Relaxed structures: Pnma SrGd2O4(100) on C2/m Zn2V2O7(021)

2 cells of SrGd2O4(100) on 2 of Zn2V2O7(021), with [010] along [1-12]; the film is strained by +3.5% and −3.3% in the plane and +0.5% along its normal. The learned potential PET-MAD placed the film on the substrate, for up to three pairs of terminations. DFT then relaxed up to 6 Å on each side of the interface, with the rest of the substrate held and the rest of the film rigid, and the same atoms of each slab alone.

The interface (32 Gd, 148 O, 16 Sr, 24 V and 24 Zn atoms), relaxed in r2SCAN+rVV10:
244
Lattice="-2.0215 6.4144 0 -10.8748 -6.4144 0 0 0 53.76" pbc="T T F"
O -7.847 -0.701 6.897
O -1.398 -0.701 6.897
O -9.979 -1.683 8.292
O -3.531 -1.683 8.292
O -11.217 0.934 8.343
O -4.769 0.934 8.343
V -8.02 -1.182 8.382
V -3.593 5.232 8.382
Zn -9.724 -3.663 8.707
O -7.916 -3.031 8.659
Zn -5.297 2.752 8.707
O -3.49 3.383 8.659
O -6.226 -1.256 8.941
O -1.8 5.158 8.941
V -11.143 -0.585 9.044
V -4.695 -0.585 9.044
Zn -8.701 2.13 9.257
Zn -2.253 2.13 9.257
O -8.465 0.213 9.409
O -2.017 0.213 9.409
O -11.273 -3.773 9.863
O -6.846 2.641 9.863
O -10.829 -0.479 10.743
O -4.381 -0.479 10.743
O -8.925 2.116 11.318
O -2.477 2.116 11.318
Zn -8.936 0.007 11.424
Zn -2.488 0.007 11.424
V -11.148 -3.887 11.608
V -6.721 2.527 11.608
O -9.432 -3.473 11.786
O -7.629 -1.486 11.803
O -5.005 2.941 11.786
O -3.202 4.928 11.803
O -6.753 0.972 12.18
O -0.305 0.972 12.18
V -7.795 -3.114 12.255
Zn -12.024 -0.639 12.322
Zn -5.576 -0.639 12.322
V -3.368 3.301 12.255
O -11.831 -2.668 12.647
O -5.383 -2.668 12.647
O -10.056 0.041 13.111
O -3.608 0.041 13.111
O -7.651 -3.357 13.924
O -3.224 3.057 13.924
O -12.228 -0.657 14.396
O -5.78 -0.657 14.396
Zn -5.629 -2.702 14.706
Zn -1.203 3.712 14.706
V -9.931 -0.212 14.787
V -3.482 -0.212 14.787
O -10.875 -4.267 14.96
O -6.449 2.147 14.96
O -8.252 0.153 15.107
O -1.804 0.153 15.107
O -10.056 -1.842 15.255
O -3.607 -1.842 15.255
V -11 -5.897 15.428
V -6.574 0.518 15.428
Zn -8.853 -3.407 15.508
Zn -4.427 3.008 15.508
O -10.724 0.963 15.819
O -4.276 0.963 15.819
O -6.832 -2.751 16.291
O -2.405 3.663 16.291
O -10.875 -6.15 17.104
O -6.449 0.264 17.104
O -9.004 -3.45 17.576
O -4.578 2.965 17.576
Zn -10.875 0.92 17.886
Zn -4.427 0.92 17.886
V -6.707 -3.005 17.967
V -2.28 3.409 17.967
O -9.673 -0.645 18.14
O -3.224 -0.645 18.14
O -11.476 -2.64 18.288
O -5.028 -2.64 18.288
O -8.853 1.78 18.435
O -2.405 1.78 18.435
V -9.798 -2.275 18.608
V -5.371 4.14 18.608
Zn -7.651 0.215 18.689
Zn -1.203 0.215 18.689
O -7.5 -1.83 18.999
O -3.073 4.585 18.999
O -10.056 -5.544 19.471
O -5.629 0.87 19.471
O -9.672 -2.528 20.284
O -5.246 3.886 20.284
O -7.776 0.157 20.738
O -1.664 0.127 20.766
Zn -7.669 -1.867 21.01
V -11.834 0.524 21.115
V -5.635 0.574 21.125
Zn -3.313 4.519 21.076
O -6.758 -3.598 21.167
O -2.099 2.872 21.233
O -12.293 -1.065 21.51
O -5.665 -1.098 21.479
Zn -11.133 -2.721 21.623
O -10.185 0.588 21.664
O -4.062 1.01 21.746
V -8.549 1.337 21.826
V -2.332 1.293 21.834
O -10.601 -4.698 22.041
Zn -4.324 -2.489 21.958
O -6.519 1.828 22.066
O -4.424 4.262 22.734
O -8.521 -1.942 22.768
O -1.911 1.17 23.467
O -11.152 -2.606 23.62
O -8.485 1.306 23.59
O -5.088 -2.62 23.842
Zn -10.979 -4.851 24.036
Zn -6.621 1.847 24.132
V -9.013 -2.279 24.294
V -4.361 4.133 24.447
Zn -10.13 0.929 24.518
O -9.268 -4.028 24.57
O -5.895 0.055 24.612
O -9.898 -0.881 24.92
O -4.918 2.537 24.892
V -11.822 -1.698 24.979
V -5.913 -1.639 25.029
O -2.687 4.093 24.986
O -3.016 -0.878 25.054
O -12.307 -0.013 25.054
O -7.588 -2.199 25.273
Zn -4.292 0.681 25.566
O -11.279 -2.49 26.31
O -5.229 -1.833 26.462
Sr -1.546 -0.304 27.265
O -3.898 0.85 27.359
Sr -2.594 2.963 27.383
O -4.774 4.038 27.629
O -0.555 1.741 28.304
O -1.638 5.058 28.382
Gd -10.436 -2.58 28.822
Gd -4.4 -1.08 28.755
Gd -5.421 2.2 28.825
O -6.543 -1.593 28.929
O -7.545 1.62 28.859
Gd -11.448 0.619 28.967
O -8.754 -3.805 29.525
O -9.736 -0.637 29.51
O -2.344 -0.439 29.726
O -3.321 2.691 29.768
Gd -6.585 -3.376 30.201
Gd -7.58 -0.159 30.206
O -5.247 0.479 30.33
O -6.268 3.683 30.347
Gd -2.683 4.697 30.425
Gd -1.603 1.497 30.452
O -11.436 -2.843 30.801
O -10.411 -6.071 30.894
O -7.859 -1.942 31.746
O -8.893 1.261 31.745
Sr -9.3 -4.022 32.124
Sr -4.012 -0.864 32.13
Sr -10.322 -0.839 32.107
Sr -5.011 2.336 32.161
O -2.387 1.234 32.514
O -3.413 4.439 32.514
O -5.015 -2.862 33.348
O -6.026 0.345 33.348
Gd -1.103 -0.141 33.848
Gd -2.114 3.066 33.848
O -10.771 -2.669 33.873
Gd -7.039 -1.709 33.871
O -11.782 0.538 33.873
Gd -8.049 1.498 33.871
O -7.774 -3.682 34.55
O -8.784 -0.474 34.55
O -3.168 -0.633 34.745
O -4.179 2.575 34.745
Gd -9.844 -4.168 35.442
Gd -10.854 -0.961 35.442
Gd -4.919 0.601 35.418
O -1.186 1.566 35.415
Gd -5.93 3.809 35.418
O -2.196 4.774 35.415
O -5.931 -1.452 35.945
O -6.941 1.755 35.945
O -9.623 -2.316 36.799
O -10.634 0.892 36.799
Sr -6.963 -3.487 37.14
Sr -7.974 -0.28 37.14
Sr -1.527 -0.281 37.202
Sr -2.538 2.926 37.202
O -4.185 0.894 37.543
O -5.195 4.101 37.543
O -11.371 -4.659 38.401
O -12.382 -1.452 38.401
Gd -10.36 -2.604 38.925
O -6.625 -1.64 38.927
Gd -4.407 -0.961 38.9
Gd -11.371 0.603 38.925
O -7.636 1.567 38.927
Gd -5.418 2.246 38.9
O -8.609 -3.838 39.599
O -9.62 -0.631 39.599
O -2.34 -0.471 39.794
O -3.351 2.736 39.794
Gd -6.542 -3.352 40.494
Gd -7.553 -0.144 40.494
O -5.335 0.538 40.468
Gd -1.604 1.502 40.472
O -6.346 3.746 40.468
Gd -2.615 4.709 40.472
O -10.455 -6.067 40.995
O -11.465 -2.86 40.995
O -7.75 -1.956 41.81
O -8.76 1.251 41.81
Sr -9.476 -4.063 42.194
Sr -10.487 -0.856 42.194
Sr -3.856 -0.826 42.203
Sr -4.867 2.382 42.203
O -2.409 1.267 42.574
O -3.419 4.474 42.574
O -5.016 -2.867 43.473
O -6.026 0.34 43.473
O -10.729 -2.716 43.941
Gd -7.083 -1.708 43.88
O -11.739 0.491 43.941
Gd -8.094 1.499 43.88
Gd -1.137 -0.165 44.127
Gd -2.148 3.042 44.127
O -7.751 -3.669 44.517
O -8.762 -0.462 44.517
O -3.334 -0.64 44.773
O -4.345 2.567 44.773
Gd -5.015 0.603 45.356
O -1.104 1.609 45.381
Gd -6.026 3.811 45.356
O -2.115 4.816 45.381
Gd -9.882 -4.231 45.488
Gd -10.893 -1.024 45.488
O -5.99 -1.408 46.058
O -7.001 1.799 46.058
O -9.359 -2.36 46.707
O -10.369 0.848 46.707
Sr -7.2 -3.478 46.938
Sr -8.211 -0.27 46.938

The strained slab of Pnma SrGd2O4(100) alone (32 Gd, 64 O and 16 Sr atoms), relaxed in r2SCAN+rVV10:
112
Lattice="-2.0215 6.4144 0 -10.8748 -6.4144 0 0 0 33.6" pbc="T T F"
Sr -1.758 -0.281 6.978
Sr -2.769 2.926 6.978
O -3.937 0.835 7.15
O -4.948 4.043 7.15
O -0.58 1.79 7.828
O -1.591 4.997 7.828
Gd -4.461 -1.037 8.401
Gd -5.471 2.17 8.401
Gd -10.453 -2.599 8.546
O -6.579 -1.604 8.517
Gd -11.464 0.608 8.546
O -7.59 1.603 8.517
O -8.77 -3.841 9.162
O -9.781 -0.634 9.162
O -2.327 -0.47 9.357
O -3.337 2.737 9.357
Gd -6.584 -3.375 9.836
Gd -7.595 -0.167 9.835
O -5.29 0.48 9.995
O -6.301 3.688 9.995
Gd -1.661 1.491 10.057
Gd -2.672 4.699 10.057
O -10.446 -6.069 10.457
O -11.457 -2.862 10.457
O -7.906 -1.951 11.383
O -8.917 1.256 11.383
Sr -9.31 -4.042 11.753
Sr -4.049 -0.871 11.762
Sr -10.321 -0.835 11.753
Sr -5.06 2.336 11.762
O -2.396 1.23 12.121
O -3.407 4.438 12.121
O -5.041 -2.87 12.976
O -6.052 0.337 12.976
O -10.797 -2.677 13.501
Gd -7.065 -1.717 13.499
Gd -1.13 -0.149 13.476
O -11.808 0.53 13.501
Gd -8.076 1.49 13.499
Gd -2.141 3.058 13.476
O -7.8 -3.69 14.177
O -8.811 -0.482 14.177
O -3.194 -0.641 14.372
O -4.205 2.567 14.372
Gd -4.945 0.594 15.046
O -1.212 1.559 15.043
Gd -5.956 3.801 15.046
O -2.223 4.766 15.043
Gd -9.87 -4.176 15.069
Gd -10.881 -0.968 15.069
O -5.957 -1.46 15.572
O -6.968 1.747 15.572
O -9.649 -2.323 16.427
O -10.66 0.884 16.427
Sr -6.989 -3.495 16.768
Sr -8 -0.288 16.768
Sr -1.554 -0.289 16.83
Sr -2.564 2.918 16.83
O -4.211 0.886 17.171
O -5.221 4.093 17.171
O -11.397 -4.667 18.029
O -12.408 -1.46 18.029
Gd -4.433 -0.969 18.527
Gd -5.444 2.239 18.527
Gd -10.387 -2.612 18.553
O -6.651 -1.648 18.555
Gd -11.397 0.595 18.553
O -7.662 1.559 18.555
O -8.635 -3.846 19.227
O -9.646 -0.639 19.227
O -2.366 -0.479 19.422
O -3.377 2.728 19.422
Gd -6.569 -3.359 20.122
Gd -7.579 -0.152 20.122
O -5.362 0.53 20.096
Gd -1.631 1.494 20.1
O -6.373 3.738 20.096
Gd -2.641 4.701 20.1
O -10.481 -6.075 20.623
O -11.492 -2.868 20.623
O -7.776 -1.964 21.438
O -8.787 1.244 21.438
Sr -9.502 -4.071 21.821
Sr -10.513 -0.864 21.821
Sr -3.883 -0.834 21.831
Sr -4.893 2.374 21.831
O -2.435 1.259 22.202
O -3.446 4.466 22.202
O -5.042 -2.875 23.101
O -6.053 0.332 23.101
Gd -7.109 -1.716 23.508
Gd -8.12 1.491 23.508
O -10.755 -2.724 23.569
O -11.766 0.483 23.569
Gd -1.164 -0.173 23.755
Gd -2.175 3.034 23.755
O -7.778 -3.677 24.145
O -8.788 -0.469 24.145
O -3.36 -0.648 24.401
O -4.371 2.559 24.401
Gd -5.042 0.595 24.984
O -1.13 1.601 25.009
Gd -6.052 3.803 24.984
O -2.141 4.808 25.009
Gd -9.908 -4.239 25.116
Gd -10.919 -1.032 25.116
O -6.017 -1.416 25.686
O -7.027 1.791 25.686
O -9.385 -2.367 26.335
O -10.396 0.84 26.335
Sr -7.226 -3.485 26.566
Sr -8.237 -0.278 26.566
